Relaxed structures: P63/mmc BN(0001) on I4/mmm Ba2ZrS4(101)

16 cells of BN(0001) on 2 of Ba2ZrS4(101), with [5-720] along [11-1]; the film is strained by −0.9% and −4.7% in the plane and −1.6% along its normal. The learned potential PET-MAD placed the film on the substrate, for up to three pairs of terminations. DFT then relaxed up to 6 Å on each side of the interface, with the rest of the substrate held and the rest of the film rigid, and the same atoms of each slab alone.

The interface (96 B, 20 Ba, 96 N, 40 S and 10 Zr atoms), relaxed in r2SCAN+rVV10:
262
Lattice="-2.4792 8.2626 0 -9.917 0 0 0 0 56" pbc="T T F"
Ba -5.021 2.041 7.016
S -7.438 7.293 7.414
S -9.989 4.845 7.745
S -4.889 4.914 7.67
S -2.486 7.612 7.889
Zr -9.932 7.192 8.114
Zr -4.952 7.329 8.153
S -2.741 1.515 8.901
S -7.204 1.491 8.954
Ba -7.483 4.487 9.773
Ba -2.457 4.513 9.811
S -9.864 6.78 10.492
S -5.015 6.771 10.48
Ba -9.882 0.585 11.049
Ba -4.976 0.569 11.223
S -9.917 3.491 12.069
S -4.958 3.491 12.069
Zr -9.917 5.951 12.843
S -7.438 5.951 12.843
Zr -4.958 5.951 12.843
S -2.479 5.951 12.843
S -7.438 0.149 13.617
S -2.479 0.149 13.617
Ba -7.438 3.074 14.537
Ba -2.479 3.074 14.537
S -9.917 5.207 15.208
S -4.958 5.207 15.208
Ba -7.438 7.341 15.879
Ba -2.479 7.341 15.879
S -9.917 2.003 16.799
S -4.958 2.003 16.799
Zr -9.917 4.463 17.573
S -7.438 4.463 17.573
Zr -4.958 4.463 17.573
S -2.479 4.463 17.573
S -9.917 6.924 18.347
S -4.958 6.924 18.347
Ba -7.438 1.586 19.267
Ba -2.479 1.586 19.267
S -9.917 3.72 19.938
S -4.958 3.72 19.938
Ba -7.438 5.853 20.609
Ba -2.479 5.853 20.609
S -9.917 0.515 21.529
S -4.958 0.515 21.529
Zr -9.917 2.976 22.303
S -7.438 2.976 22.303
Zr -4.958 2.976 22.303
S -2.479 2.976 22.303
S -9.917 5.436 23.077
S -4.958 5.436 23.077
Ba -7.438 0.099 23.997
Ba -2.479 0.099 23.997
S -9.859 2.241 24.693
S -5.005 2.226 24.689
Ba -7.455 4.356 25.231
Ba -2.442 4.355 25.262
S -7.528 7.294 26.224
S -2.355 7.335 26.211
S -2.459 1.446 26.808
Zr -9.871 1.533 27.166
Zr -4.963 1.526 27.167
S -7.42 1.686 27.157
S -10.148 4.03 27.797
S -4.665 3.987 27.776
Ba -4.943 6.961 28.23
Ba -9.897 7.074 28.406
S -4.721 0.572 29.453
S -0.204 0.561 29.46
Ba -2.429 2.796 29.576
N -9.414 6.313 31.882
B -9.408 4.888 31.963
B -6.932 4.886 31.996
N -6.93 6.303 31.964
N -4.452 6.314 31.958
N -1.976 6.303 32.005
N -10.654 4.188 32.113
N -8.175 4.189 32.071
N -5.69 4.194 32.134
B -4.46 4.898 32.055
B -1.973 4.9 32.094
N -3.216 4.198 32.204
B -10.649 6.979 32.178
B -8.169 6.982 32.156
B -5.697 6.979 32.199
B -3.215 6.985 32.22
B -8.172 2.835 32.496
B -5.693 2.836 32.542
N -8.17 0.049 32.639
B -10.642 2.836 32.562
B -3.223 2.843 32.648
N -5.696 0.037 32.676
N -3.214 0.045 32.692
N -0.734 0.038 32.743
B -9.411 0.745 32.739
B -6.93 0.747 32.715
N -9.408 2.164 32.741
N -6.934 2.162 32.709
B -4.459 0.741 32.752
B -1.972 0.736 32.786
N -4.458 2.164 32.805
N -1.973 2.163 32.77
N -9.383 5.657 35.43
N -6.903 5.657 35.444
B -10.623 4.957 35.464
B -8.143 4.957 35.457
B -5.664 4.957 35.471
B -3.185 4.957 35.478
N -4.424 5.657 35.456
N -1.946 5.656 35.453
N -10.623 3.555 35.63
N -8.143 3.555 35.623
N -5.664 3.556 35.638
N -3.185 3.555 35.642
B -9.382 2.884 35.821
B -6.904 2.884 35.824
B -4.426 2.884 35.837
B -1.945 2.884 35.836
B -11.863 7.015 35.844
B -9.382 7.015 35.828
B -6.904 7.014 35.839
B -4.424 7.014 35.852
N -10.621 7.676 36.053
N -8.144 7.676 36.057
N -5.665 7.676 36.069
N -3.184 7.674 36.078
B -8.143 0.82 36.181
B -5.665 0.819 36.187
B -3.185 0.819 36.196
B -0.704 0.819 36.194
N -9.383 1.518 36.177
N -6.904 1.517 36.175
N -4.425 1.517 36.189
N -1.944 1.517 36.186
N -8.143 0.951 39.244
N -5.664 0.951 39.244
N -3.184 0.951 39.244
N -0.705 0.951 39.244
B -9.382 1.624 39.245
B -6.903 1.624 39.245
B -4.424 1.624 39.245
B -1.945 1.624 39.245
N -9.383 3.016 39.244
N -6.903 3.016 39.244
N -4.424 3.016 39.244
N -1.945 3.016 39.244
B -10.622 3.689 39.245
B -8.143 3.689 39.245
B -5.664 3.689 39.245
B -3.184 3.689 39.245
N -10.622 5.082 39.244
N -8.143 5.082 39.244
N -5.664 5.082 39.244
N -3.184 5.082 39.244
B -9.382 5.755 39.245
B -6.903 5.755 39.245
B -4.424 5.755 39.245
B -1.945 5.755 39.245
N -11.862 7.147 39.244
N -9.383 7.147 39.244
N -6.903 7.147 39.244
N -4.424 7.147 39.244
B -10.622 7.821 39.245
B -8.143 7.821 39.245
B -5.664 7.821 39.245
B -3.184 7.821 39.245
B -8.14 0.948 42.43
B -5.661 0.948 42.43
B -3.182 0.948 42.43
B -0.703 0.948 42.43
N -9.38 1.622 42.431
N -6.901 1.622 42.431
N -4.422 1.622 42.431
N -1.942 1.622 42.431
B -9.38 3.013 42.43
B -6.901 3.013 42.43
B -4.421 3.013 42.43
B -1.942 3.013 42.43
N -10.62 3.688 42.431
N -8.14 3.688 42.431
N -5.661 3.688 42.431
N -3.182 3.688 42.431
B -10.62 5.079 42.43
B -8.14 5.079 42.43
B -5.661 5.079 42.43
B -3.182 5.079 42.43
N -9.38 5.753 42.431
N -6.901 5.753 42.431
N -4.422 5.753 42.431
N -1.942 5.753 42.431
B -11.859 7.145 42.43
B -9.38 7.145 42.43
B -6.901 7.145 42.43
B -4.421 7.145 42.43
N -10.62 7.819 42.431
N -8.14 7.819 42.431
N -5.661 7.819 42.431
N -3.182 7.819 42.431
N -8.128 0.986 45.694
N -5.649 0.986 45.694
N -3.17 0.986 45.694
N -0.691 0.986 45.694
B -9.368 1.66 45.694
B -6.889 1.66 45.694
B -4.41 1.66 45.694
B -1.931 1.66 45.694
N -9.368 3.052 45.694
N -6.889 3.052 45.694
N -4.41 3.052 45.694
N -1.93 3.052 45.694
B -10.608 3.725 45.694
B -8.129 3.725 45.694
B -5.649 3.725 45.694
B -3.17 3.725 45.694
N -10.608 5.117 45.694
N -8.128 5.117 45.694
N -5.649 5.117 45.694
N -3.17 5.117 45.694
B -9.368 5.791 45.694
B -6.889 5.791 45.694
B -4.41 5.791 45.694
B -1.931 5.791 45.694
N -11.847 7.183 45.694
N -9.368 7.183 45.694
N -6.889 7.183 45.694
N -4.41 7.183 45.694
B -10.608 7.856 45.694
B -8.129 7.856 45.694
B -5.649 7.856 45.694
B -3.17 7.856 45.694
B -8.159 0.922 48.98
B -5.68 0.922 48.98
B -3.201 0.922 48.98
B -0.722 0.922 48.98
N -9.399 1.596 48.977
N -6.92 1.596 48.977
N -4.44 1.596 48.977
N -1.961 1.596 48.977
B -9.399 2.987 48.98
B -6.92 2.987 48.98
B -4.44 2.987 48.98
B -1.961 2.987 48.98
N -10.639 3.661 48.977
N -8.159 3.661 48.977
N -5.68 3.661 48.977
N -3.201 3.661 48.977
B -10.639 5.053 48.98
B -8.159 5.053 48.98
B -5.68 5.053 48.98
B -3.201 5.053 48.98
N -9.399 5.727 48.977
N -6.92 5.727 48.977
N -4.441 5.727 48.977
N -1.961 5.727 48.977
B -11.878 7.119 48.98
B -9.399 7.119 48.98
B -6.92 7.119 48.98
B -4.44 7.119 48.98
N -10.639 7.793 48.977
N -8.159 7.793 48.977
N -5.68 7.793 48.977
N -3.201 7.793 48.977

The strained slab of P63/mmc BN(0001) alone (96 B and 96 N atoms), relaxed in r2SCAN+rVV10:
192
Lattice="-2.4792 8.2626 0 -9.917 0 0 0 0 30.24" pbc="T T F"
N -10.596 4.3 6.646
N -8.117 4.299 6.646
N -5.639 4.3 6.646
N -3.16 4.303 6.646
B -9.357 5.002 6.635
B -6.878 5.002 6.635
B -4.4 5.003 6.635
B -1.919 5.002 6.635
N -11.837 6.412 6.751
N -9.357 6.412 6.751
N -6.879 6.412 6.751
N -4.399 6.414 6.751
B -10.597 2.944 7.046
B -8.117 2.942 7.046
B -5.638 2.943 7.046
B -3.159 2.946 7.045
B -10.597 7.074 6.985
B -8.118 7.074 6.986
B -5.639 7.074 6.986
B -3.159 7.074 6.986
N -9.357 2.273 7.259
N -6.877 2.273 7.259
N -4.398 2.274 7.259
N -1.92 2.276 7.259
N -8.118 0.164 7.404
N -5.637 0.164 7.404
N -3.158 0.165 7.405
N -0.68 0.164 7.405
B -9.358 0.866 7.406
B -6.878 0.866 7.406
B -4.398 0.867 7.406
B -1.919 0.868 7.406
B -10.612 4.971 10.121
B -8.131 4.971 10.121
B -5.653 4.97 10.121
B -3.175 4.97 10.12
N -9.371 5.667 10.143
N -6.892 5.668 10.143
N -4.414 5.668 10.143
N -1.935 5.667 10.142
N -10.612 3.563 10.208
N -8.134 3.563 10.208
N -5.653 3.562 10.209
N -3.174 3.562 10.208
B -9.373 2.89 10.398
B -6.894 2.892 10.398
B -4.413 2.89 10.398
B -1.934 2.891 10.398
B -11.851 7.022 10.541
B -9.372 7.021 10.541
B -6.893 7.022 10.541
B -4.414 7.023 10.542
B -8.132 0.832 10.807
B -5.654 0.832 10.807
B -3.174 0.833 10.807
B -0.695 0.832 10.807
N -9.372 1.528 10.762
N -6.893 1.53 10.762
N -4.415 1.528 10.762
N -1.934 1.528 10.762
N -10.612 7.685 10.755
N -8.133 7.685 10.755
N -5.654 7.686 10.754
N -3.174 7.685 10.754
N -8.126 0.855 13.881
N -5.646 0.855 13.881
N -3.167 0.855 13.881
N -0.688 0.855 13.881
B -9.365 1.529 13.882
B -6.886 1.529 13.882
B -4.407 1.529 13.882
B -1.927 1.529 13.882
N -9.365 2.921 13.881
N -6.886 2.921 13.881
N -4.407 2.921 13.881
N -1.927 2.921 13.881
B -10.605 3.594 13.882
B -8.126 3.594 13.882
B -5.646 3.594 13.882
B -3.167 3.594 13.882
N -10.605 4.987 13.881
N -8.126 4.987 13.881
N -5.646 4.987 13.881
N -3.167 4.987 13.881
B -9.365 5.66 13.882
B -6.886 5.66 13.882
B -4.407 5.66 13.882
B -1.927 5.66 13.882
N -11.844 7.052 13.881
N -9.365 7.052 13.881
N -6.886 7.052 13.881
N -4.407 7.052 13.881
B -10.605 7.726 13.882
B -8.126 7.726 13.882
B -5.646 7.726 13.882
B -3.167 7.726 13.882
B -8.123 0.853 17.068
B -5.644 0.853 17.068
B -3.164 0.853 17.068
B -0.685 0.853 17.068
N -9.363 1.527 17.068
N -6.884 1.527 17.068
N -4.404 1.527 17.068
N -1.925 1.527 17.068
B -9.363 2.918 17.068
B -6.883 2.918 17.068
B -4.404 2.918 17.068
B -1.925 2.918 17.068
N -10.602 3.592 17.068
N -8.123 3.592 17.068
N -5.644 3.592 17.068
N -3.165 3.592 17.068
B -10.602 4.984 17.068
B -8.123 4.984 17.068
B -5.644 4.984 17.068
B -3.164 4.984 17.068
N -9.363 5.658 17.068
N -6.884 5.658 17.068
N -4.404 5.658 17.068
N -1.925 5.658 17.068
B -11.842 7.049 17.068
B -9.363 7.049 17.068
B -6.883 7.049 17.068
B -4.404 7.049 17.068
N -10.602 7.723 17.068
N -8.123 7.723 17.068
N -5.644 7.723 17.068
N -3.165 7.723 17.068
N -8.111 0.891 20.331
N -5.632 0.891 20.331
N -3.153 0.891 20.331
N -0.673 0.891 20.331
B -9.351 1.564 20.331
B -6.872 1.564 20.331
B -4.392 1.564 20.331
B -1.913 1.564 20.331
N -9.351 2.956 20.331
N -6.872 2.956 20.331
N -4.392 2.956 20.331
N -1.913 2.956 20.331
B -10.591 3.63 20.331
B -8.111 3.63 20.331
B -5.632 3.63 20.331
B -3.153 3.63 20.331
N -10.59 5.022 20.331
N -8.111 5.022 20.331
N -5.632 5.022 20.331
N -3.153 5.022 20.331
B -9.351 5.696 20.331
B -6.872 5.696 20.331
B -4.392 5.696 20.331
B -1.913 5.696 20.331
N -11.83 7.088 20.331
N -9.351 7.088 20.331
N -6.872 7.088 20.331
N -4.392 7.088 20.331
B -10.591 7.761 20.331
B -8.111 7.761 20.331
B -5.632 7.761 20.331
B -3.153 7.761 20.331
B -8.142 0.826 23.617
B -5.663 0.826 23.617
B -3.183 0.826 23.617
B -0.704 0.826 23.617
N -9.382 1.5 23.614
N -6.902 1.5 23.614
N -4.423 1.5 23.614
N -1.944 1.5 23.614
B -9.382 2.892 23.617
B -6.902 2.892 23.617
B -4.423 2.892 23.617
B -1.944 2.892 23.617
N -10.621 3.566 23.614
N -8.142 3.566 23.614
N -5.663 3.566 23.614
N -3.184 3.566 23.614
B -10.621 4.958 23.617
B -8.142 4.958 23.617
B -5.663 4.958 23.617
B -3.183 4.958 23.617
N -9.382 5.632 23.614
N -6.902 5.632 23.614
N -4.423 5.632 23.614
N -1.944 5.632 23.614
B -11.861 7.023 23.617
B -9.382 7.023 23.617
B -6.902 7.023 23.617
B -4.423 7.023 23.617
N -10.621 7.697 23.614
N -8.142 7.697 23.614
N -5.663 7.697 23.614
N -3.184 7.697 23.614

The interface (96 B, 20 Ba, 96 N, 40 S and 10 Zr atoms), relaxed in r2SCAN+rVV10:
262
Lattice="-2.4792 8.2626 0 -9.917 0 0 0 0 56" pbc="T T F"
S -9.876 6.918 6.677
Ba -9.635 0.436 7.826
Ba -5.227 0.503 7.898
S -9.833 3.316 8.603
S -5.001 3.405 8.718
Zr -9.898 5.754 8.809
S -2.489 5.875 9.06
S -7.413 5.961 9.12
S -2.446 0.141 9.207
Zr -4.956 5.802 9.232
S -7.455 0.098 10.026
Ba -2.396 3.034 10.74
Ba -7.485 3.091 10.866
S -9.93 5.224 11.441
S -4.949 5.553 11.578
Ba -7.614 7.31 12.189
Ba -2.304 7.311 12.186
S -9.917 2.003 13.052
S -4.958 2.003 13.052
Zr -9.917 4.463 13.826
S -7.438 4.463 13.826
Zr -4.958 4.463 13.826
S -2.479 4.463 13.826
S -9.917 6.924 14.599
S -4.958 6.924 14.599
Ba -7.438 1.586 15.52
Ba -2.479 1.586 15.52
S -9.917 3.72 16.191
S -4.958 3.72 16.191
Ba -7.438 5.853 16.862
Ba -2.479 5.853 16.862
S -9.917 0.515 17.782
S -4.958 0.515 17.782
Zr -9.917 2.976 18.556
S -7.438 2.976 18.556
Zr -4.958 2.976 18.556
S -2.479 2.976 18.556
S -9.917 5.436 19.329
S -4.958 5.436 19.329
Ba -7.438 0.099 20.25
Ba -2.479 0.099 20.25
S -9.917 2.232 20.921
S -4.958 2.232 20.921
Ba -7.438 4.365 21.592
Ba -2.479 4.365 21.592
S -7.438 7.29 22.512
S -2.479 7.29 22.512
Zr -9.917 1.488 23.286
S -7.438 1.488 23.286
Zr -4.958 1.488 23.286
S -2.479 1.488 23.286
S -9.917 3.948 24.059
S -4.958 3.948 24.059
Ba -9.755 6.903 24.931
Ba -5.12 6.892 24.945
S -9.955 0.472 25.576
S -4.932 0.718 25.663
Ba -7.39 2.837 26.296
Ba -2.556 2.879 26.439
S -7.415 5.815 27.087
Zr -9.923 0.111 27.916
S -2.52 5.773 27.904
S -9.953 8.211 28.002
Zr -4.976 0.125 28.234
S -2.453 0.05 28.166
S -9.86 2.485 28.533
S -5.037 2.57 28.558
Ba -9.702 5.386 29.3
Ba -5.204 5.434 29.392
S -7.499 7.234 30.334
N -9.921 3.719 32.235
N -2.497 3.706 32.215
B -8.68 3.005 32.307
B -3.739 2.994 32.309
B -1.252 3.004 32.257
N -7.444 3.72 32.294
N -4.978 3.714 32.283
B -6.211 2.994 32.358
N -8.683 1.61 32.538
N -1.254 1.609 32.49
N -6.206 1.61 32.642
N -3.738 1.61 32.597
B -2.491 5.064 32.62
B -9.93 0.945 32.716
B -2.493 0.938 32.743
B -9.919 5.058 32.721
B -4.979 5.057 32.742
B -7.448 0.939 32.804
B -7.449 5.061 32.773
B -4.969 0.93 32.866
N -11.168 5.733 32.856
N -3.729 5.732 32.863
N -8.692 5.713 33.04
N -6.208 5.716 33.043
B -11.17 7.135 33.082
B -3.731 7.137 33.066
N -4.969 7.832 33.126
N -2.492 7.836 33.076
B -8.685 7.131 33.224
B -6.215 7.135 33.207
N -9.932 7.831 33.178
N -7.449 7.842 33.341
N -8.686 3.623 35.737
N -6.209 3.623 35.75
N -3.731 3.624 35.717
N -1.249 3.625 35.703
B -8.684 2.214 35.839
B -3.729 2.216 35.848
B -1.248 2.215 35.82
N -9.925 1.528 35.939
B -6.206 2.216 35.865
B -9.926 4.299 35.904
B -7.448 4.3 35.931
B -4.969 4.3 35.917
B -2.49 4.3 35.887
N -7.446 1.53 35.974
N -4.967 1.534 35.999
N -2.487 1.532 35.956
B -9.926 0.166 36.307
B -7.447 0.166 36.329
B -4.968 0.166 36.344
B -2.488 0.168 36.322
N -9.927 5.651 36.301
N -7.448 5.652 36.328
N -4.968 5.654 36.305
N -2.488 5.654 36.276
B -11.166 6.342 36.399
B -8.688 6.341 36.426
B -6.208 6.342 36.427
B -3.728 6.343 36.399
N -11.167 7.75 36.481
N -8.688 7.751 36.507
N -6.206 7.753 36.503
N -3.727 7.752 36.476
N -7.447 0.009 39.533
N -4.968 0.009 39.533
N -2.489 0.009 39.533
N -0.009 0.009 39.533
B -9.926 1.401 39.533
B -7.447 1.401 39.533
B -4.968 1.401 39.533
B -2.489 1.401 39.533
N -8.687 2.075 39.533
N -6.207 2.075 39.533
N -3.728 2.075 39.533
N -1.249 2.075 39.533
B -8.687 3.467 39.533
B -6.208 3.467 39.533
B -3.728 3.467 39.533
B -1.249 3.467 39.533
N -9.926 4.14 39.533
N -7.447 4.14 39.533
N -4.968 4.14 39.533
N -2.489 4.14 39.533
B -9.926 5.532 39.533
B -7.447 5.532 39.533
B -4.968 5.532 39.533
B -2.489 5.532 39.533
N -11.166 6.206 39.533
N -8.687 6.206 39.533
N -6.207 6.206 39.533
N -3.728 6.206 39.533
B -11.166 7.598 39.533
B -8.687 7.598 39.533
B -6.208 7.598 39.533
B -3.728 7.598 39.533
B -7.45 0.012 42.719
B -4.971 0.012 42.719
B -2.491 0.012 42.719
B -0.012 0.012 42.719
N -9.929 1.403 42.719
N -7.449 1.403 42.719
N -4.97 1.403 42.719
N -2.491 1.403 42.719
B -8.689 2.077 42.719
B -6.21 2.077 42.719
B -3.731 2.077 42.719
B -1.252 2.077 42.719
N -8.689 3.469 42.719
N -6.21 3.469 42.719
N -3.731 3.469 42.719
N -1.251 3.469 42.719
B -9.929 4.143 42.719
B -7.45 4.143 42.719
B -4.971 4.143 42.719
B -2.491 4.143 42.719
N -9.929 5.534 42.719
N -7.449 5.534 42.719
N -4.97 5.534 42.719
N -2.491 5.534 42.719
B -11.169 6.208 42.719
B -8.689 6.208 42.719
B -6.21 6.208 42.719
B -3.731 6.208 42.719
N -11.168 7.6 42.719
N -8.689 7.6 42.719
N -6.21 7.6 42.719
N -3.731 7.6 42.719
B -9.941 1.365 45.983
B -7.461 1.365 45.983
B -4.982 1.365 45.983
B -2.503 1.365 45.983
N -8.701 2.039 45.983
N -6.222 2.039 45.983
N -3.743 2.039 45.983
N -1.264 2.039 45.983
B -8.701 3.431 45.983
B -6.222 3.431 45.983
B -3.743 3.431 45.983
B -1.263 3.431 45.983
N -9.941 4.105 45.983
N -7.462 4.105 45.983
N -4.982 4.105 45.983
N -2.503 4.105 45.983
B -9.941 5.497 45.983
B -7.461 5.497 45.983
B -4.982 5.497 45.983
B -2.503 5.497 45.983
N -11.18 6.17 45.983
N -8.701 6.17 45.983
N -6.222 6.17 45.983
N -3.743 6.17 45.983
B -11.18 7.562 45.983
B -8.701 7.562 45.983
B -6.222 7.562 45.983
B -3.743 7.562 45.983
N -9.941 8.236 45.983
N -7.462 8.236 45.983
N -4.982 8.236 45.983
N -2.503 8.236 45.983
B -9.91 0.038 49.269
B -7.431 0.038 49.269
B -4.952 0.038 49.269
B -2.472 0.038 49.269
N -9.91 1.429 49.265
N -7.431 1.429 49.265
N -4.951 1.429 49.265
N -2.472 1.429 49.265
B -8.67 2.103 49.269
B -6.191 2.103 49.269
B -3.712 2.103 49.269
B -1.233 2.103 49.269
N -8.67 3.495 49.265
N -6.191 3.495 49.265
N -3.712 3.495 49.265
N -1.232 3.495 49.265
B -9.91 4.169 49.269
B -7.431 4.169 49.269
B -4.952 4.169 49.269
B -2.472 4.169 49.269
N -9.91 5.561 49.265
N -7.431 5.561 49.265
N -4.951 5.561 49.265
N -2.472 5.561 49.265
B -11.15 6.234 49.269
B -8.67 6.234 49.269
B -6.191 6.234 49.269
B -3.712 6.234 49.269
N -11.149 7.626 49.265
N -8.67 7.626 49.265
N -6.191 7.626 49.265
N -3.712 7.626 49.265

The interface (96 B, 20 Ba, 96 N, 40 S and 10 Zr atoms), relaxed in r2SCAN+rVV10:
262
Lattice="-2.4792 8.2626 0 -9.917 0 0 0 0 56" pbc="T T F"
Ba -7.439 4.789 6.93
S -9.68 6.959 7.153
S -5.197 6.963 7.162
Ba -9.905 0.384 8.267
Ba -4.965 0.515 8.473
S -9.598 3.451 8.752
S -5.282 3.508 8.784
Zr -9.941 5.912 9.415
Zr -4.94 5.936 9.425
S -2.482 5.755 9.466
S -7.443 6.007 9.796
S -7.556 0.112 10.427
S -2.364 0.162 10.417
Ba -7.467 3.114 11.332
Ba -2.456 3.096 11.396
S -9.968 5.194 11.901
S -4.908 5.214 11.908
Ba -7.438 7.341 12.603
Ba -2.479 7.341 12.603
S -9.917 2.003 13.523
S -4.958 2.003 13.523
Zr -9.917 4.463 14.297
S -7.438 4.463 14.297
Zr -4.958 4.463 14.297
S -2.479 4.463 14.297
S -9.917 6.924 15.071
S -4.958 6.924 15.071
Ba -7.438 1.586 15.991
Ba -2.479 1.586 15.991
S -9.917 3.72 16.662
S -4.958 3.72 16.662
Ba -7.438 5.853 17.333
Ba -2.479 5.853 17.333
S -9.917 0.515 18.253
S -4.958 0.515 18.253
Zr -9.917 2.976 19.027
S -7.438 2.976 19.027
Zr -4.958 2.976 19.027
S -2.479 2.976 19.027
S -9.917 5.436 19.801
S -4.958 5.436 19.801
Ba -7.438 0.099 20.721
Ba -2.479 0.099 20.721
S -9.917 2.232 21.392
S -4.958 2.232 21.392
Ba -7.438 4.365 22.063
Ba -2.479 4.365 22.063
S -7.438 7.29 22.983
S -2.479 7.29 22.983
Zr -9.917 1.488 23.757
S -7.438 1.488 23.757
Zr -4.958 1.488 23.757
S -2.479 1.488 23.757
S -4.952 3.945 24.482
S -9.922 3.957 24.529
Ba -4.942 6.881 25.329
Ba -9.943 6.845 25.582
S -9.949 0.71 26.125
S -4.923 0.721 26.131
Ba -7.478 2.916 26.802
Ba -2.413 2.942 26.837
S -7.24 5.942 27.577
S -2.641 5.968 27.561
Zr -4.976 0.092 28.443
Zr -9.897 0.212 28.489
S -9.908 8.069 28.825
S -9.841 2.557 28.928
S -5.034 2.49 28.964
S -2.488 0.126 29.158
Ba -4.913 5.376 29.422
N -9.991 4.444 31.941
N -7.499 4.445 32.005
N -2.567 4.439 31.995
B -8.753 3.759 32.112
B -1.31 3.756 32.11
B -9.989 5.847 32.099
N -5.032 4.444 32.179
B -7.512 5.844 32.212
B -2.551 5.84 32.202
B -6.283 3.757 32.277
B -3.784 3.753 32.279
N -11.232 6.533 32.267
N -8.75 6.536 32.28
B -5.034 5.838 32.399
N -6.274 6.523 32.45
N -3.79 6.519 32.437
N -8.75 2.41 32.53
N -1.315 2.408 32.535
B -9.989 1.728 32.649
B -11.229 7.895 32.648
B -7.52 1.719 32.712
B -2.544 1.722 32.741
N -6.279 2.411 32.672
N -3.788 2.409 32.683
B -8.755 7.895 32.675
B -3.79 7.904 32.74
N -9.987 0.321 32.809
N -7.516 0.311 32.832
B -5.035 1.728 32.784
B -6.271 7.905 32.771
N -5.038 0.317 32.872
N -2.548 0.317 32.928
N -9.973 5.206 35.47
N -7.492 5.206 35.494
N -5.014 5.207 35.52
N -2.536 5.204 35.489
B -11.212 5.901 35.546
B -8.733 5.902 35.55
B -6.254 5.902 35.585
B -3.774 5.901 35.582
B -9.972 3.833 35.806
B -7.492 3.834 35.829
B -2.535 3.833 35.831
N -11.212 7.289 35.795
N -8.732 7.289 35.803
N -6.253 7.288 35.839
N -3.775 7.288 35.831
B -5.013 3.835 35.856
N -8.733 3.167 36.017
N -1.294 3.167 36.019
B -9.972 7.962 35.979
B -7.495 7.962 36.004
B -5.014 7.962 36.018
B -2.533 7.961 35.994
N -6.254 3.171 36.055
N -3.773 3.17 36.059
B -8.732 1.773 36.232
B -1.293 1.774 36.243
N -9.971 1.078 36.284
N -7.493 1.078 36.281
N -5.014 1.079 36.298
N -2.533 1.079 36.306
B -6.254 1.774 36.251
B -3.773 1.774 36.262
B -9.972 0.975 39.319
B -7.492 0.975 39.319
B -5.013 0.975 39.319
B -2.534 0.975 39.319
N -8.732 1.648 39.319
N -6.253 1.648 39.319
N -3.773 1.648 39.319
N -1.294 1.648 39.319
B -8.732 3.041 39.319
B -6.253 3.041 39.319
B -3.773 3.041 39.319
B -1.294 3.041 39.319
N -9.971 3.714 39.319
N -7.492 3.714 39.319
N -5.013 3.714 39.319
N -2.534 3.714 39.319
B -9.972 5.106 39.319
B -7.492 5.106 39.319
B -5.013 5.106 39.319
B -2.534 5.106 39.319
N -11.211 5.78 39.319
N -8.732 5.78 39.319
N -6.253 5.78 39.319
N -3.773 5.78 39.319
B -11.211 7.172 39.319
B -8.732 7.172 39.319
B -6.253 7.172 39.319
B -3.773 7.172 39.319
N -9.971 7.845 39.319
N -7.492 7.845 39.319
N -5.013 7.845 39.319
N -2.534 7.845 39.319
N -9.974 0.977 42.505
N -7.495 0.977 42.505
N -5.015 0.977 42.505
N -2.536 0.977 42.505
B -8.734 1.651 42.505
B -6.255 1.651 42.505
B -3.776 1.651 42.505
B -1.297 1.651 42.505
N -8.734 3.043 42.505
N -6.255 3.043 42.505
N -3.776 3.043 42.505
N -1.296 3.043 42.505
B -9.974 3.717 42.505
B -7.495 3.717 42.505
B -5.016 3.717 42.505
B -2.536 3.717 42.505
N -9.974 5.108 42.505
N -7.495 5.108 42.505
N -5.015 5.108 42.505
N -2.536 5.108 42.505
B -11.214 5.782 42.505
B -8.734 5.782 42.505
B -6.255 5.782 42.505
B -3.776 5.782 42.505
N -11.213 7.174 42.505
N -8.734 7.174 42.505
N -6.255 7.174 42.505
N -3.776 7.174 42.505
B -9.974 7.848 42.505
B -7.495 7.848 42.505
B -5.016 7.848 42.505
B -2.536 7.848 42.505
B -9.986 0.939 45.768
B -7.506 0.939 45.768
B -5.027 0.939 45.768
B -2.548 0.939 45.768
N -8.746 1.613 45.769
N -6.267 1.613 45.769
N -3.788 1.613 45.769
N -1.309 1.613 45.769
B -8.746 3.005 45.768
B -6.267 3.005 45.768
B -3.788 3.005 45.768
B -1.308 3.005 45.768
N -9.986 3.679 45.769
N -7.507 3.679 45.769
N -5.027 3.679 45.769
N -2.548 3.679 45.769
B -9.986 5.071 45.768
B -7.506 5.071 45.768
B -5.027 5.071 45.768
B -2.548 5.071 45.768
N -11.226 5.744 45.769
N -8.746 5.744 45.769
N -6.267 5.744 45.769
N -3.788 5.744 45.769
B -11.225 7.136 45.768
B -8.746 7.136 45.768
B -6.267 7.136 45.768
B -3.788 7.136 45.768
N -9.986 7.81 45.769
N -7.507 7.81 45.769
N -5.027 7.81 45.769
N -2.548 7.81 45.769
N -9.955 1.003 49.051
N -7.476 1.003 49.051
N -4.996 1.003 49.051
N -2.517 1.003 49.051
B -8.716 1.677 49.054
B -6.236 1.677 49.054
B -3.757 1.677 49.054
B -1.278 1.677 49.054
N -8.715 3.069 49.051
N -6.236 3.069 49.051
N -3.757 3.069 49.051
N -1.278 3.069 49.051
B -9.955 3.743 49.054
B -7.476 3.743 49.054
B -4.997 3.743 49.054
B -2.517 3.743 49.054
N -9.955 5.134 49.051
N -7.476 5.134 49.051
N -4.996 5.134 49.051
N -2.517 5.134 49.051
B -11.195 5.808 49.054
B -8.716 5.808 49.054
B -6.236 5.808 49.054
B -3.757 5.808 49.054
N -11.195 7.2 49.051
N -8.715 7.2 49.051
N -6.236 7.2 49.051
N -3.757 7.2 49.051
B -9.955 7.874 49.054
B -7.476 7.874 49.054
B -4.997 7.874 49.054
B -2.517 7.874 49.054
